Computed properties of In2Sn2O6IBr (Fmmm)

This crystal was built from InSnO3Br (Pmmm; itself a randomly generated crystal) by replacing 50% of the Br by I in an ordered pattern.

Method
The geometry is from PBEsol (VASP, 520 eV cutoff) under symmetry constraints. Single-point runs followed with the hybrid HSE06 (VASP). Values from the machine-learned potential SevenNet-0 follow a separate relaxation.

Computing times, on virtual CPUs of a shared server
Method | k-points | One run
PBEsol (VASP) | 6×6×6 | 2.9 min on 4 CPUs
r2SCAN+D3(BJ) (VASP) | 6×6×6 | 3.4 min on 6 CPUs
HSE06 (VASP) | 3×3×3 | 4.9 min on 16 CPUs
SevenNet-0 | n/a | under 1 s on 1 CPU
One run is the wall time to compute the 12-atom cell from scratch, at fixed geometry with those k-points, plus any analysis of its bands, orbitals and charges, which differs between methods.

The HSE06 k-mesh misses a band edge, which was reached by a step of 0.12 eV along the PBEsol bands. Spin-orbit coupling is left out of the properties listed below, though the crystal holds I. The formation energy's elemental references include the Br2 molecule and the I2 molecule.

Structure
The crystal is orthorhombic (Fmmm). Its primitive cell in POSCAR format:
In2Sn2O6IBr
1.0
-3.6664 -4.0682 0
-3.6664 4.0682 0
3.6664 0 -6.6044
O I Br In Sn
6 1 1 2 2
Direct
0.996 0.996 0.9921
0.504 0.504 0.0079
0.4028 0.9028 0.8056
0.9028 0.4028 0.8056
0.0972 0.5972 0.1944
0.5972 0.0972 0.1944
0.75 0.75 0.5
0.25 0.25 0.5
0.25 0.75 0.5
0.75 0.25 0.5
0.25 0.75 0
0.75 0.25 0

Properties
Property | PBEsol | HSE06 | SevenNet-0
Band gap (eV) | 0.00 | 0.21 | n/a
Formation energy (eV/atom) | −0.984 | n/a | −0.912
Volume per atom (Å³) | 16.42 | n/a | 17.18
Bulk modulus (GPa) | n/a | n/a | 90

It has no band gap in PBEsol.

Stability
At 0 K, SevenNet-0 finds it unstable, with imaginary vibration at the zone centre (down to 78i cm⁻¹). Its PBEsol energy of mixing from InSnO3Br and InSnO3I in the Pmmm structure is +6 meV/atom.